Relaxed crystal structures

BaLaPd2 (Pmmn), relaxed in r2SCAN:
{"group": "Pmmn", "origin": 2, "cell": {"a": 4.165, "b": 4.667, "c": 11.666}, "sites": [["Ba", "2a", 0.25, 0.25, 0.8779], ["La", "2b", 0.25, 0.75, 0.6068], ["Pd", "2a", 0.25, 0.25, 0.2029], ["Pd", "2b", 0.25, 0.75, 0.3548]]}

Cs2Pd6B3 (P-3), relaxed in r2SCAN:
{"group": "P-3", "cell": {"a": 5.244, "c": 13.657}, "sites": [["Cs", "2d", "1/3", "2/3", 0.3061], ["Pd", "6g", 0.3362, 0.0078, 0.0874], ["B", "1a", 0, 0, 0], ["B", "2d", "1/3", "2/3", 0.0037]]}

CsBaPd6Si2 (P6/mmm), relaxed in r2SCAN:
{"group": "P6/mmm", "cell": {"a": 5.91, "c": 8.125}, "sites": [["Ba", "1a", 0, 0, 0], ["Cs", "1b", 0, 0, 0.5], ["Si", "2c", "1/3", "2/3", 0], ["Pd", "6i", 0.5, 0, 0.2009]]}

BaCePd2 (Pmmn), relaxed in r2SCAN:
{"group": "Pmmn", "origin": 2, "cell": {"a": 4.137, "b": 4.59, "c": 11.773}, "sites": [["Ba", "2a", 0.25, 0.25, 0.8756], ["Ce", "2b", 0.25, 0.75, 0.6036], ["Pd", "2a", 0.25, 0.25, 0.2076], ["Pd", "2b", 0.25, 0.75, 0.3572]]}

Ba2LaYPd4 (P2/c), relaxed in r2SCAN:
{"group": "P2/c", "cell": {"a": 6.13, "b": 11.855, "c": 6.135, "beta": 95.82}, "sites": [["Ba", "4g", 0.2498, 0.1273, -0.0001], ["La", "2e", 0, 0.3984, 0.25], ["Y", "2f", 0.5, 0.6012, 0.25], ["Pd", "4g", 0.7422, 0.2131, 0.9946], ["Pd", "2e", 0, 0.6435, 0.25], ["Pd", "2f", 0.5, 0.3613, 0.25]]}

Ba2ThPd3 (Immm), relaxed in r2SCAN:
{"group": "Immm", "cell": {"a": 4.046, "b": 4.698, "c": 18.105}, "sites": [["Ba", "4i", 0, 0, 0.3294], ["Th", "2b", 0, 0.5, 0.5], ["Pd", "4i", 0, 0, 0.1124], ["Pd", "2d", 0.5, 0, 0.5]]}

Ba2LaYPd4 (Pm), relaxed in r2SCAN:
{"group": "Pm", "cell": {"a": 5.969, "b": 4.648, "c": 8.304, "beta": 108.89}, "sites": [["Ba", "1a", 0.231, 0, 0.431], ["Ba", "1b", 0.7736, 0.5, 0.575], ["La", "1a", 0.2263, 0, 0.9446], ["Y", "1b", 0.7744, 0.5, 0.0697], ["Pd", "1a", 0.658, 0, 0.2442], ["Pd", "1b", 0.3625, 0.5, 0.7594], ["Pd", "1a", 0.6809, 0, 0.8448], ["Pd", "1b", 0.3258, 0.5, 0.1783]]}

Ba2LaYPd4 (Pm), relaxed in r2SCAN:
{"group": "Pm", "cell": {"a": 7.897, "b": 4.647, "c": 5.934, "beta": 90.55}, "sites": [["Ba", "1a", 0.18, 0, 0.13], ["Ba", "1b", 0.3186, 0.5, 0.6274], ["La", "1b", 0.8089, 0.5, 0.8379], ["Y", "1a", 0.6818, 0, 0.3434], ["Pd", "1a", -0.0074, 0, 0.619], ["Pd", "1b", 0.9081, 0.5, 0.3329], ["Pd", "1b", 0.5108, 0.5, 0.1429], ["Pd", "1a", 0.5725, 0, 0.8406]]}

BaLaPd2 (P21/m), relaxed in r2SCAN:
{"group": "P2_1/m", "cell": {"a": 6.105, "b": 4.65, "c": 8.413, "beta": 109.18}, "sites": [["Ba", "2e", 0.2315, 0.25, 0.4308], ["La", "2e", 0.228, 0.25, 0.9354], ["Pd", "2e", 0.6484, 0.25, 0.2505], ["Pd", "2e", 0.6779, 0.25, 0.8269]]}

BaLaPd2 (Pmn21), relaxed in r2SCAN:
{"group": "Pmn2_1", "cell": {"a": 4.604, "b": 8.04, "c": 6.079}, "sites": [["Ba", "2a", 0, 0.9321, 0.13], ["La", "2a", 0, 0.4344, 0.3444], ["Pd", "2a", 0, 0.7522, 0.6297], ["Pd", "2a", 0, 0.3256, 0.8401]]}

BaLaPd2 (P21/m), relaxed in r2SCAN:
{"group": "P2_1/m", "cell": {"a": 6.091, "b": 4.668, "c": 16.754, "beta": 109.44}, "sites": [["La", "2e", 0.2289, 0.25, 0.0838], ["La", "2e", 0.2341, 0.25, 0.853], ["Ba", "2e", 0.227, 0.25, 0.3322], ["Ba", "2e", 0.2253, 0.25, 0.5965], ["Pd", "2e", 0.671, 0.25, 0.0207], ["Pd", "2e", 0.6422, 0.25, 0.2411], ["Pd", "2e", 0.648, 0.25, 0.5184], ["Pd", "2e", 0.6798, 0.25, 0.797]]}

BaLaPd2 (Pbcm), relaxed in r2SCAN:
{"group": "Pbcm", "cell": {"a": 8.397, "b": 11.562, "c": 4.649}, "sites": [["Ba", "4d", 0.1262, 0.1156, 0.25], ["La", "4d", 0.6177, 0.1147, 0.25], ["Pd", "4d", 0.8344, 0.3263, 0.25], ["Pd", "4d", 0.4044, 0.3371, 0.25]]}
